Relaxed structures: Fm-3m CaO(100) on P21/m Zn3Mo2O9(101)

8 cells of CaO(100) on 1 of Zn3Mo2O9(101), with [011] along [010]; the film is strained by +4.6% and +1.2% in the plane and −1.2% along its normal. The learned potential PET-MAD placed the film on the substrate, for up to three pairs of terminations. DFT then relaxed up to 6 Å on each side of the interface, with the rest of the substrate held and the rest of the film rigid, and the same atoms of each slab alone.

The interface (64 Ca, 20 Mo, 154 O and 30 Zn atoms), relaxed in r2SCAN+rVV10:
268
Lattice="7.0909 0 0 0 13.7263 0 0 0 51.84" pbc="T T F"
O 3.315 4.448 6.788
O 0.233 4.451 6.788
O 1.769 7.979 7
Zn 5.32 4.207 7.138
O 5.32 2.349 7.626
Mo 1.774 4.28 7.688
O 0.238 10.192 8.008
O 3.307 10.189 8.009
Mo 1.771 9.203 8.165
O 1.774 2.662 8.381
Zn 5.316 9.909 8.407
O 1.77 12.913 8.425
O 5.315 5.265 8.737
O 5.323 8.091 8.839
Zn 0.1 12.199 8.835
Zn 3.441 12.197 8.831
O 1.775 5.406 9.045
O 5.316 11.692 9.104
Zn 1.773 0.92 9.23
Mo 5.317 1.601 9.227
O 3.887 0.571 9.373
O 6.75 0.574 9.375
Mo 5.319 6.621 9.822
O 1.77 8.428 9.755
O 5.315 2.841 10.469
Zn 1.773 6.646 10.558
O 3.884 6.517 10.855
O 6.753 6.511 10.854
O 0.324 11.649 10.876
O 3.221 11.648 10.875
Zn 5.315 11.471 11.066
O 1.773 1.427 11.17
O 5.319 9.645 11.789
Mo 1.772 11.468 11.889
Zn 5.318 3.384 12.343
O 0.34 3.694 12.274
O 3.205 3.694 12.274
Mo 1.773 2.65 12.422
O 1.773 6.431 12.528
O 1.773 9.859 12.565
O 5.318 12.623 12.604
Zn 0 5.763 12.902
Zn 3.545 5.763 12.902
O 5.318 1.668 13.239
O 1.773 12.63 13.199
O 5.318 5.096 13.276
Mo 5.318 8.877 13.382
O 3.886 7.832 13.53
O 6.751 7.832 13.53
Zn 1.773 8.143 13.46
Mo 5.318 0.05 13.929
O 1.773 1.869 14.003
O 5.318 10.116 14.628
Zn 1.773 0.066 14.753
O 0.341 5.211 15.017
O 3.205 5.211 15.017
O 3.886 13.545 14.96
O 6.75 13.545 14.96
Zn 5.318 4.964 15.223
O 1.773 8.64 15.349
O 5.318 3.161 15.974
Mo 1.773 4.98 16.048
O 0.34 10.924 16.447
O 3.205 10.924 16.447
Zn 5.318 10.614 16.516
Mo 1.773 9.879 16.595
O 1.773 3.362 16.738
O 1.773 13.661 16.701
O 5.318 6.127 16.777
Zn 0 12.993 17.075
Zn 3.545 12.993 17.075
O 1.773 6.133 17.372
O 5.318 8.898 17.412
O 5.318 12.326 17.449
Zn 1.773 1.646 17.634
Mo 5.318 2.381 17.555
O 3.886 1.336 17.703
O 6.751 1.336 17.703
Mo 5.318 7.28 18.102
O 1.773 9.099 18.176
O 5.318 3.62 18.801
Zn 1.773 7.296 18.927
O 3.886 7.049 19.133
O 6.75 7.049 19.133
O 0.341 12.441 19.19
O 3.205 12.441 19.19
Zn 5.318 12.194 19.396
O 1.773 2.144 19.522
O 5.318 10.39 20.147
Mo 1.773 12.21 20.221
O 0.34 4.427 20.62
O 3.205 4.427 20.62
Zn 5.318 4.117 20.689
Mo 1.773 3.383 20.768
O 1.773 7.164 20.874
O 1.773 10.592 20.911
O 5.318 13.356 20.951
Zn 0 6.497 21.248
Zn 3.545 6.497 21.248
O 1.773 13.363 21.546
O 5.318 2.401 21.585
O 5.318 5.829 21.622
Mo 5.318 9.61 21.728
Zn 1.773 8.876 21.807
O 3.88 8.563 21.87
O 6.764 8.577 21.881
Mo 5.327 0.786 22.266
O 1.754 2.611 22.357
O 5.291 10.852 22.977
Zn 1.764 0.83 23.134
O 0.381 5.256 23.146
O 3.28 4.99 23.246
O 3.863 0.577 23.256
O 6.774 0.551 23.284
Zn 5.374 5.01 23.427
O 1.77 9.839 23.598
Mo 1.821 5.32 24.169
O 5.317 6.834 24.159
O 5.484 3.386 24.466
O 1.971 6.999 24.651
Zn 5.305 11.274 24.967
O 1.806 0.747 25.131
Mo 1.734 10.474 25.231
Zn 7.033 0.102 25.338
Zn 3.635 0.196 25.316
O 5.76 9.389 25.317
O 0.467 11.719 25.475
O 1.666 4.322 25.64
O 5.279 13.086 25.563
Mo 5.479 7.683 25.664
O 3.311 11.198 25.651
Mo 5.372 3.119 26.241
O 3.866 2.089 26.309
O 6.875 2.043 26.357
Zn 1.809 2.517 26.428
O 1.42 9.178 26.368
O 5.205 4.867 26.542
O 3.931 7.599 26.539
O 6.9 7.075 26.559
Zn 1.909 7.266 26.582
O 1.901 3.082 28.354
O 5.441 3.14 28.368
Ca 7.049 5.237 28.352
O 1.907 6.729 28.444
Ca 3.734 5.159 28.45
Ca 0.154 11.874 28.527
Ca 3.698 11.851 28.477
Ca 0.1 1.423 28.619
Ca 3.684 1.408 28.608
Ca 0.122 8.609 28.576
O 5.489 10.169 28.646
O 1.912 13.554 28.604
Ca 3.763 8.58 28.661
O 1.956 10.245 28.746
O 5.466 13.548 28.696
O 5.389 6.744 28.81
Ca 1.89 3.3 30.819
O 0.142 4.997 30.803
O 3.644 4.976 30.824
O 0.125 1.614 30.911
O 3.682 1.608 30.901
Ca 5.449 3.297 30.874
Ca 1.897 6.736 30.886
O 0.166 8.441 30.913
Ca 5.469 10.205 30.94
O 0.137 11.891 30.925
O 3.7 11.89 30.927
Ca 1.917 13.551 30.919
Ca 5.45 13.555 30.942
Ca 5.46 6.748 30.961
O 3.665 8.44 30.951
Ca 1.922 10.189 30.952
Ca 0.136 1.584 33.267
Ca 3.681 1.584 33.267
O 1.908 3.3 33.267
O 5.454 3.3 33.267
Ca 0.136 5.016 33.267
Ca 3.681 5.016 33.267
O 1.908 6.732 33.267
O 5.454 6.732 33.267
Ca 0.136 8.447 33.267
Ca 3.681 8.447 33.267
O 1.908 10.163 33.267
O 5.454 10.163 33.267
Ca 0.136 11.879 33.267
Ca 3.681 11.879 33.267
O 1.908 13.595 33.267
O 5.454 13.595 33.267
O 0.136 1.584 35.635
O 3.681 1.584 35.635
Ca 1.908 3.3 35.635
Ca 5.454 3.3 35.635
O 0.136 5.016 35.635
O 3.681 5.016 35.635
Ca 1.908 6.732 35.635
Ca 5.454 6.732 35.635
O 0.136 8.447 35.635
O 3.681 8.447 35.635
Ca 1.908 10.163 35.635
Ca 5.454 10.163 35.635
O 0.136 11.879 35.635
O 3.681 11.879 35.635
Ca 1.908 13.595 35.635
Ca 5.454 13.595 35.635
Ca 0.136 1.584 38.004
Ca 3.681 1.584 38.004
O 1.908 3.3 38.004
O 5.454 3.3 38.004
Ca 0.136 5.016 38.004
Ca 3.681 5.016 38.004
O 1.908 6.732 38.004
O 5.454 6.732 38.004
Ca 0.136 8.447 38.004
Ca 3.681 8.447 38.004
O 1.908 10.163 38.004
O 5.454 10.163 38.004
Ca 0.136 11.879 38.004
Ca 3.681 11.879 38.004
O 1.908 13.595 38.004
O 5.454 13.595 38.004
O 0.136 1.584 40.372
O 3.681 1.584 40.372
Ca 1.908 3.3 40.372
Ca 5.454 3.3 40.372
O 0.136 5.016 40.372
O 3.681 5.016 40.372
Ca 1.908 6.732 40.372
Ca 5.454 6.732 40.372
O 0.136 8.447 40.372
O 3.681 8.447 40.372
Ca 1.908 10.163 40.372
Ca 5.454 10.163 40.372
O 0.136 11.879 40.372
O 3.681 11.879 40.372
Ca 1.908 13.595 40.372
Ca 5.454 13.595 40.372
Ca 0.137 1.584 42.735
Ca 3.683 1.584 42.735
O 1.906 3.299 42.729
O 5.451 3.299 42.729
Ca 0.137 5.016 42.735
Ca 3.683 5.016 42.735
O 1.906 6.731 42.729
O 5.451 6.731 42.729
Ca 0.137 8.447 42.735
Ca 3.683 8.447 42.735
O 1.906 10.162 42.729
O 5.451 10.162 42.729
Ca 0.137 11.879 42.735
Ca 3.683 11.879 42.735
O 1.906 13.594 42.729
O 5.451 13.594 42.729
O 0.135 1.581 45.036
O 3.68 1.581 45.036
O 0.135 5.012 45.036
O 3.68 5.012 45.036
O 0.135 8.444 45.036
O 3.68 8.444 45.036
O 0.135 11.876 45.036
O 3.68 11.876 45.036
Ca 1.909 3.297 45.058
Ca 5.454 3.297 45.058
Ca 1.909 6.729 45.058
Ca 5.454 6.729 45.058
Ca 1.909 10.161 45.058
Ca 5.454 10.161 45.058
Ca 1.909 13.592 45.058
Ca 5.454 13.592 45.058

The strained slab of Fm-3m CaO(100) alone (64 Ca and 64 O atoms), relaxed in r2SCAN+rVV10:
128
Lattice="7.0909 0 0 0 13.7263 0 0 0 30.24" pbc="T T F"
Ca 0.142 1.569 6.89
Ca 3.687 1.569 6.89
O 1.914 3.285 6.906
O 5.459 3.285 6.906
Ca 0.142 5.001 6.89
Ca 3.687 5.001 6.89
O 1.914 6.717 6.906
O 5.459 6.717 6.906
Ca 0.142 8.432 6.89
Ca 3.687 8.432 6.89
O 1.914 10.148 6.906
O 5.459 10.148 6.906
Ca 0.142 11.864 6.89
Ca 3.687 11.864 6.89
O 1.914 13.58 6.906
O 5.459 13.58 6.906
O 0.141 1.57 9.201
O 3.687 1.57 9.201
Ca 1.914 3.285 9.212
Ca 5.46 3.285 9.212
O 0.141 5.002 9.201
O 3.687 5.002 9.201
Ca 1.914 6.717 9.212
Ca 5.46 6.717 9.212
O 0.141 8.433 9.201
O 3.687 8.433 9.201
Ca 1.914 10.148 9.212
Ca 5.46 10.148 9.212
O 0.141 11.865 9.201
O 3.687 11.865 9.201
Ca 1.914 13.58 9.212
Ca 5.46 13.58 9.212
Ca 0.142 1.57 11.568
Ca 3.687 1.57 11.568
O 1.914 3.286 11.568
O 5.46 3.286 11.568
Ca 0.142 5.002 11.568
Ca 3.687 5.002 11.568
O 1.914 6.718 11.568
O 5.46 6.718 11.568
Ca 0.142 8.434 11.568
Ca 3.687 8.434 11.568
O 1.914 10.149 11.568
O 5.46 10.149 11.568
Ca 0.142 11.865 11.568
Ca 3.687 11.865 11.568
O 1.914 13.581 11.568
O 5.46 13.581 11.568
O 0.142 1.57 13.937
O 3.687 1.57 13.937
Ca 1.914 3.286 13.937
Ca 5.46 3.286 13.937
O 0.142 5.002 13.937
O 3.687 5.002 13.937
Ca 1.914 6.718 13.937
Ca 5.46 6.718 13.937
O 0.142 8.434 13.937
O 3.687 8.434 13.937
Ca 1.914 10.149 13.937
Ca 5.46 10.149 13.937
O 0.142 11.865 13.937
O 3.687 11.865 13.937
Ca 1.914 13.581 13.937
Ca 5.46 13.581 13.937
Ca 0.142 1.57 16.305
Ca 3.687 1.57 16.305
O 1.914 3.286 16.305
O 5.46 3.286 16.305
Ca 0.142 5.002 16.305
Ca 3.687 5.002 16.305
O 1.914 6.718 16.305
O 5.46 6.718 16.305
Ca 0.142 8.434 16.305
Ca 3.687 8.434 16.305
O 1.914 10.149 16.305
O 5.46 10.149 16.305
Ca 0.142 11.865 16.305
Ca 3.687 11.865 16.305
O 1.914 13.581 16.305
O 5.46 13.581 16.305
O 0.142 1.57 18.674
O 3.687 1.57 18.674
Ca 1.914 3.286 18.674
Ca 5.46 3.286 18.674
O 0.142 5.002 18.674
O 3.687 5.002 18.674
Ca 1.914 6.718 18.674
Ca 5.46 6.718 18.674
O 0.142 8.434 18.674
O 3.687 8.434 18.674
Ca 1.914 10.149 18.674
Ca 5.46 10.149 18.674
O 0.142 11.865 18.674
O 3.687 11.865 18.674
Ca 1.914 13.581 18.674
Ca 5.46 13.581 18.674
Ca 0.143 1.57 21.036
Ca 3.689 1.57 21.036
O 1.912 3.286 21.03
O 5.457 3.286 21.03
Ca 0.143 5.002 21.036
Ca 3.689 5.002 21.036
O 1.912 6.717 21.03
O 5.457 6.717 21.03
Ca 0.143 8.433 21.036
Ca 3.689 8.433 21.036
O 1.912 10.149 21.03
O 5.457 10.149 21.03
Ca 0.143 11.865 21.036
Ca 3.689 11.865 21.036
O 1.912 13.58 21.03
O 5.457 13.58 21.03
O 0.14 1.567 23.337
O 3.686 1.567 23.337
O 0.14 4.999 23.337
O 3.686 4.999 23.337
O 0.14 8.43 23.337
O 3.686 8.43 23.337
O 0.14 11.862 23.337
O 3.686 11.862 23.337
Ca 1.915 3.284 23.36
Ca 5.46 3.284 23.36
Ca 1.915 6.715 23.36
Ca 5.46 6.715 23.36
Ca 1.915 10.147 23.36
Ca 5.46 10.147 23.36
Ca 1.915 13.578 23.36
Ca 5.46 13.578 23.36
